Relaxed structures: P4/nmm HfSiS(001) on P63/mmc Ru(0001)

6 cells of HfSiS(001) on 12 of Ru(0001), with [120] along [11-20]; the film is strained by +4.6% and −2.3% in the plane and −0.5% along its normal. The learned potential PET-MAD placed the film on the substrate, for up to three pairs of terminations. DFT then relaxed up to 6 Å on each side of the interface, with the rest of the substrate held and the rest of the film rigid, and the same atoms of each slab alone.

The interface (24 Hf, 72 Ru, 24 S and 24 Si atoms), relaxed in r2SCAN+rVV10:
144
Lattice="-8.0975 0 0 2.6992 -9.3502 0 0 0 40.32" pbc="T T F"
Ru -5.397 -7.793 6.865
Ru -2.698 -7.793 6.865
Ru 0.001 -7.793 6.865
Ru -4.048 -5.455 6.865
Ru -1.349 -5.455 6.865
Ru 1.35 -5.455 6.865
Ru -5.397 -3.118 6.865
Ru -2.698 -3.118 6.865
Ru 0.001 -3.118 6.865
Ru -6.747 -0.78 6.865
Ru -4.048 -0.78 6.865
Ru -1.349 -0.78 6.865
Ru -4.049 -8.571 8.917
Ru -1.349 -8.571 8.917
Ru 1.35 -8.571 8.917
Ru -5.398 -6.233 8.917
Ru -2.699 -6.233 8.917
Ru 0 -6.233 8.917
Ru -6.748 -3.896 8.917
Ru -4.049 -3.896 8.917
Ru -1.349 -3.896 8.917
Ru -5.398 -1.558 8.917
Ru -2.699 -1.558 8.917
Ru 0 -1.558 8.917
Ru -5.399 -7.793 11.069
Ru -2.7 -7.793 11.069
Ru -0.001 -7.793 11.069
Ru -4.049 -5.455 11.069
Ru -1.35 -5.455 11.069
Ru 1.349 -5.455 11.069
Ru -5.399 -3.118 11.069
Ru -2.7 -3.118 11.069
Ru -0.001 -3.118 11.069
Ru -6.749 -0.78 11.069
Ru -4.049 -0.78 11.069
Ru -1.35 -0.78 11.069
Ru -4.044 -8.582 13.225
Ru -1.342 -8.581 13.223
Ru 1.354 -8.576 13.23
Ru -5.397 -6.241 13.225
Ru -2.694 -6.245 13.218
Ru 0 -6.239 13.217
Ru -6.748 -3.9 13.218
Ru -4.05 -3.905 13.227
Ru -1.351 -3.901 13.227
Ru -5.394 -1.57 13.22
Ru -2.697 -1.563 13.231
Ru -0.004 -1.562 13.237
Ru -5.392 -7.808 15.337
Ru -2.678 -7.807 15.322
Ru 0.008 -7.793 15.346
Ru -4.031 -5.466 15.327
Ru -1.361 -5.466 15.332
Ru 1.339 -5.439 15.32
Ru -5.411 -3.129 15.337
Ru -0.021 -3.116 15.344
Ru -6.744 -0.776 15.343
Ru -2.704 -3.115 15.351
Ru -4.04 -0.792 15.354
Ru -1.365 -0.774 15.37
Ru -4.055 -8.566 17.412
Ru -1.342 -8.568 17.43
Ru -5.4 -6.241 17.358
Ru -2.715 -6.247 17.403
Ru -0.011 -6.22 17.396
Ru -6.739 -3.913 17.367
Ru -4.044 -3.9 17.41
Ru -1.345 -3.905 17.413
Ru -5.414 -1.567 17.404
Ru 0.015 -1.57 17.42
Ru 1.369 -8.555 17.454
Ru -2.678 -1.572 17.479
S -2.57 -7.946 19.363
S -0.509 -4.881 19.43
S -6.826 -1.783 19.434
S -1.986 -0.231 19.458
S -5.562 -6.425 19.631
S -3.753 -3.299 19.592
Hf 0.075 -7.23 20.346
Hf -1.275 -2.544 20.332
Hf -4.436 -0.939 20.339
Hf -4.914 -8.796 20.359
Hf -3.101 -5.632 20.383
Hf -6.202 -4.091 20.405
Si -0.844 -8.763 22.484
Si 1.633 -7.995 22.509
Si -3.986 -7.211 22.501
Si -1.508 -6.43 22.491
Si 0.957 -5.656 22.505
Si -4.652 -4.869 22.536
Si -2.17 -4.089 22.498
Si 0.29 -3.315 22.503
Si -5.329 -2.521 22.506
Si -2.856 -1.75 22.497
Si -0.384 -0.984 22.489
Si -6.009 -0.191 22.498
Hf -2.409 -7.987 24.648
Hf -5.558 -6.429 24.648
Hf -0.61 -4.87 24.648
Hf -3.759 -3.312 24.648
Hf -6.908 -1.754 24.648
Hf -1.959 -0.195 24.648
S -4.883 -8.767 25.532
S 0.065 -7.208 25.532
S -3.084 -5.65 25.532
S -6.233 -4.091 25.532
S -1.284 -2.533 25.532
S -4.434 -0.975 25.532
S -2.408 -7.987 27.446
S -5.557 -6.429 27.446
S -0.608 -4.871 27.446
S -3.757 -3.312 27.446
S -6.906 -1.754 27.446
S -1.958 -0.196 27.446
Hf -4.882 -8.767 28.331
Hf 0.066 -7.208 28.331
Hf -3.083 -5.65 28.331
Hf -6.232 -4.092 28.331
Hf -1.283 -2.533 28.331
Hf -4.432 -0.975 28.331
Si -0.835 -8.765 30.446
Si -3.984 -7.207 30.446
Si 0.964 -5.648 30.446
Si -2.185 -4.09 30.446
Si -5.334 -2.532 30.446
Si -0.386 -0.973 30.446
Si 1.641 -7.986 30.455
Si -1.509 -6.427 30.455
Si -4.658 -4.869 30.455
Si 0.291 -3.311 30.455
Si -2.858 -1.752 30.455
Si -6.007 -0.194 30.455
Hf -2.409 -7.986 32.562
Hf -5.558 -6.428 32.562
Hf -0.609 -4.869 32.562
Hf -3.758 -3.311 32.562
Hf -6.907 -1.753 32.562
Hf -1.959 -0.194 32.562
S -4.882 -8.765 33.532
S 0.066 -7.207 33.532
S -3.083 -5.649 33.532
S -6.232 -4.09 33.532
S -1.283 -2.532 33.532
S -4.432 -0.974 33.532

The strained slab of P4/nmm HfSiS(001) alone (24 Hf, 24 S and 24 Si atoms), relaxed in r2SCAN+rVV10:
72
Lattice="-8.0975 0 0 2.6992 -9.3502 0 0 0 28" pbc="T T F"
S -2.408 -7.97 6.913
S -5.557 -6.412 6.913
S -0.609 -4.854 6.913
S -3.758 -3.295 6.913
S -6.907 -1.737 6.913
S -1.958 -0.179 6.913
Hf -4.882 -8.75 7.904
Hf 0.066 -7.191 7.904
Hf -3.083 -5.633 7.904
Hf -6.232 -4.075 7.904
Hf -1.283 -2.516 7.904
Hf -4.432 -0.958 7.904
Si -0.834 -8.75 10.009
Si 1.641 -7.971 10.024
Si -3.982 -7.192 10.009
Si -1.508 -6.412 10.024
Si 0.966 -5.633 10.009
Si -4.658 -4.854 10.024
Si -2.183 -4.075 10.009
Si 0.291 -3.296 10.024
Si -5.332 -2.517 10.009
Si -2.858 -1.737 10.024
Si -0.384 -0.958 10.009
Si -6.007 -0.179 10.024
Hf -2.408 -7.971 12.159
Hf -5.557 -6.413 12.159
Hf -0.608 -4.854 12.159
Hf -3.757 -3.296 12.159
Hf -6.906 -1.738 12.159
Hf -1.958 -0.179 12.159
S -4.882 -8.751 13.043
S 0.066 -7.192 13.043
S -3.083 -5.634 13.043
S -6.232 -4.076 13.043
S -1.283 -2.517 13.043
S -4.432 -0.959 13.043
S -2.406 -7.971 14.957
S -5.556 -6.413 14.957
S -0.607 -4.855 14.957
S -3.756 -3.296 14.957
S -6.905 -1.738 14.957
S -1.957 -0.18 14.957
Hf -4.881 -8.751 15.842
Hf 0.067 -7.193 15.842
Hf -3.082 -5.634 15.842
Hf -6.231 -4.076 15.842
Hf -1.282 -2.518 15.842
Hf -4.431 -0.959 15.842
Si -0.834 -8.749 17.957
Si 1.642 -7.97 17.966
Si -3.983 -7.191 17.957
Si -1.507 -6.411 17.966
Si 0.965 -5.633 17.957
Si -4.656 -4.853 17.966
Si -2.184 -4.074 17.957
Si 0.292 -3.295 17.966
Si -5.333 -2.516 17.957
Si -2.857 -1.736 17.966
Si -0.384 -0.957 17.957
Si -6.006 -0.178 17.966
Hf -2.407 -7.97 20.073
Hf -5.557 -6.412 20.073
Hf -0.608 -4.853 20.073
Hf -3.757 -3.295 20.073
Hf -6.906 -1.737 20.073
Hf -1.958 -0.178 20.073
S -4.881 -8.749 21.043
S 0.068 -7.191 21.043
S -3.081 -5.633 21.043
S -6.231 -4.074 21.043
S -1.282 -2.516 21.043
S -4.431 -0.958 21.043
